Relaxed structures from a DFT study of EtSH adsorbed on bare MgO(100)

They can include metastable forms and reference structures, such as a clean host or a free molecule. Learned potentials proposed many of the starting structures, and made any amorphous part.

A slab (C2H6Mg48O48S), relaxed in r2SCAN+rVV10 with the first 32 atoms held:
105
Lattice="11.8655 0 0 0 11.8655 0 0 0 25" pbc="T T F"
O 1.464 1.476 5
O 4.431 1.476 5
O 7.397 1.476 5
O 10.364 1.476 5
Mg 2.948 2.96 5.04
Mg 5.915 2.96 5.04
Mg 8.881 2.96 5.04
Mg 11.847 2.96 5.04
O 1.464 4.442 5
O 4.431 4.442 5
O 7.397 4.442 5
O 10.364 4.442 5
Mg 2.948 5.926 5.04
Mg 5.915 5.926 5.04
Mg 8.881 5.926 5.04
Mg 11.847 5.926 5.04
O 1.464 7.408 5
O 4.431 7.408 5
O 7.397 7.408 5
O 10.364 7.408 5
Mg 2.948 8.892 5.04
Mg 5.915 8.892 5.04
Mg 8.881 8.892 5.04
Mg 11.847 8.892 5.04
O 1.464 10.375 5
O 4.431 10.375 5
O 7.397 10.375 5
O 10.364 10.375 5
Mg 2.948 11.859 5.04
Mg 5.915 11.859 5.04
Mg 8.881 11.859 5.04
Mg 11.847 11.859 5.04
Mg 1.46 1.473 7.123
Mg 4.433 1.478 7.118
Mg 7.4 1.476 7.12
Mg 10.367 1.471 7.127
O 2.948 2.959 7.121
O 5.914 2.96 7.121
O 8.88 2.96 7.12
O 11.849 2.96 7.121
Mg 1.465 4.444 7.118
Mg 4.433 4.444 7.119
Mg 7.398 4.442 7.12
Mg 10.362 4.444 7.118
O 2.948 5.926 7.12
O 5.914 5.926 7.12
O 8.88 5.926 7.119
O 11.847 5.926 7.119
Mg 1.464 7.409 7.118
Mg 4.432 7.408 7.119
Mg 7.398 7.409 7.119
Mg 10.363 7.409 7.119
O 2.949 8.892 7.118
O 5.914 8.892 7.12
O 8.878 8.89 7.118
O 11.847 8.89 7.119
Mg 1.459 10.378 7.124
Mg 4.433 10.374 7.117
Mg 7.399 10.375 7.12
Mg 10.365 10.377 7.124
O 2.948 11.861 7.121
O 5.913 11.858 7.121
O 8.879 11.859 7.121
O 11.849 11.86 7.133
O 4.432 1.477 9.243
O 7.397 1.476 9.241
O 10.363 1.484 9.236
Mg 2.956 2.971 9.196
Mg 5.918 2.96 9.201
Mg 8.881 2.959 9.202
Mg 11.837 2.974 9.19
O 1.464 4.445 9.239
O 4.433 4.444 9.24
O 7.397 4.443 9.24
O 10.363 4.446 9.236
Mg 2.947 5.928 9.2
Mg 5.916 5.926 9.2
Mg 8.881 5.926 9.2
Mg 11.846 5.928 9.2
O 1.465 7.409 9.241
O 4.431 7.409 9.24
O 7.397 7.408 9.24
O 10.364 7.406 9.239
Mg 2.949 8.888 9.192
Mg 5.916 8.892 9.2
Mg 8.88 8.891 9.2
Mg 11.843 8.889 9.198
O 1.473 10.369 9.236
O 4.431 10.375 9.242
O 7.395 10.375 9.241
O 10.353 10.363 9.227
Mg 2.959 11.851 9.185
Mg 5.918 11.858 9.201
Mg 8.881 11.857 9.206
O 1.48 1.492 9.259
Mg 11.823 11.834 9.269
H 0.964 1.173 11.088
H 1.929 10.592 11.665
H 3.35 0.817 11.841
S 0.344 0.471 12.092
C 1.8 11.302 12.485
C 3.061 0.246 12.729
H 3.894 11.45 12.98
H 1.517 10.74 13.376
H 2.922 0.956 13.544

A slab (C2H6Mg48O48S), relaxed in r2SCAN+rVV10 with the first 32 atoms held:
105
Lattice="11.8655 0 0 0 11.8655 0 0 0 25" pbc="T T F"
O 1.464 1.476 5
O 4.431 1.476 5
O 7.397 1.476 5
O 10.364 1.476 5
Mg 2.948 2.96 5.04
Mg 5.915 2.96 5.04
Mg 8.881 2.96 5.04
Mg 11.847 2.96 5.04
O 1.464 4.442 5
O 4.431 4.442 5
O 7.397 4.442 5
O 10.364 4.442 5
Mg 2.948 5.926 5.04
Mg 5.915 5.926 5.04
Mg 8.881 5.926 5.04
Mg 11.847 5.926 5.04
O 1.464 7.408 5
O 4.431 7.408 5
O 7.397 7.408 5
O 10.364 7.408 5
Mg 2.948 8.892 5.04
Mg 5.915 8.892 5.04
Mg 8.881 8.892 5.04
Mg 11.847 8.892 5.04
O 1.464 10.375 5
O 4.431 10.375 5
O 7.397 10.375 5
O 10.364 10.375 5
Mg 2.948 11.859 5.04
Mg 5.915 11.859 5.04
Mg 8.881 11.859 5.04
Mg 11.847 11.859 5.04
Mg 1.461 1.481 7.126
Mg 4.43 1.476 7.119
Mg 7.396 1.475 7.116
Mg 10.37 1.48 7.124
O 2.951 2.958 7.119
O 5.915 2.959 7.121
O 8.878 2.959 7.118
O 11.846 2.959 7.132
Mg 1.461 4.439 7.126
Mg 4.43 4.443 7.119
Mg 7.397 4.444 7.117
Mg 10.37 4.44 7.125
O 2.95 5.928 7.118
O 5.915 5.926 7.121
O 8.879 5.926 7.119
O 11.846 5.927 7.122
Mg 1.464 7.407 7.12
Mg 4.43 7.409 7.119
Mg 7.397 7.409 7.119
Mg 10.365 7.408 7.12
O 2.948 8.892 7.12
O 5.914 8.892 7.12
O 8.88 8.892 7.121
O 11.847 8.893 7.121
Mg 1.465 10.376 7.119
Mg 4.43 10.375 7.119
Mg 7.397 10.374 7.118
Mg 10.365 10.375 7.119
O 2.949 11.858 7.12
O 5.914 11.858 7.121
O 8.879 11.857 7.118
O 11.847 11.857 7.121
O 1.472 1.469 9.242
O 4.433 1.476 9.242
O 7.397 1.476 9.244
O 10.355 1.468 9.237
Mg 2.948 2.96 9.195
Mg 5.912 2.959 9.198
Mg 8.877 2.957 9.179
O 4.435 4.442 9.242
O 7.397 4.441 9.247
O 1.478 4.45 9.226
O 10.348 4.452 9.24
Mg 2.948 5.926 9.197
Mg 5.913 5.926 9.2
Mg 8.88 5.93 9.194
Mg 11.851 5.925 9.207
O 1.465 7.411 9.241
O 4.432 7.409 9.241
O 7.397 7.409 9.242
O 10.363 7.411 9.242
Mg 2.947 8.892 9.2
Mg 5.913 8.892 9.199
Mg 8.882 8.892 9.2
Mg 11.848 8.891 9.2
O 1.464 10.374 9.242
O 4.431 10.375 9.242
O 7.397 10.375 9.242
O 10.363 10.375 9.244
Mg 2.947 11.859 9.199
Mg 5.913 11.858 9.199
Mg 8.878 11.854 9.191
Mg 11.85 11.858 9.197
Mg 11.853 2.957 9.278
H 9.955 1.256 11.653
H 9.316 3.696 11.836
S 11.643 3.66 11.969
C 9.738 1.712 12.622
C 9.978 3.208 12.558
H 8.698 1.506 12.885
H 0.464 2.917 12.858
H 10.377 1.248 13.376
H 9.809 3.689 13.521
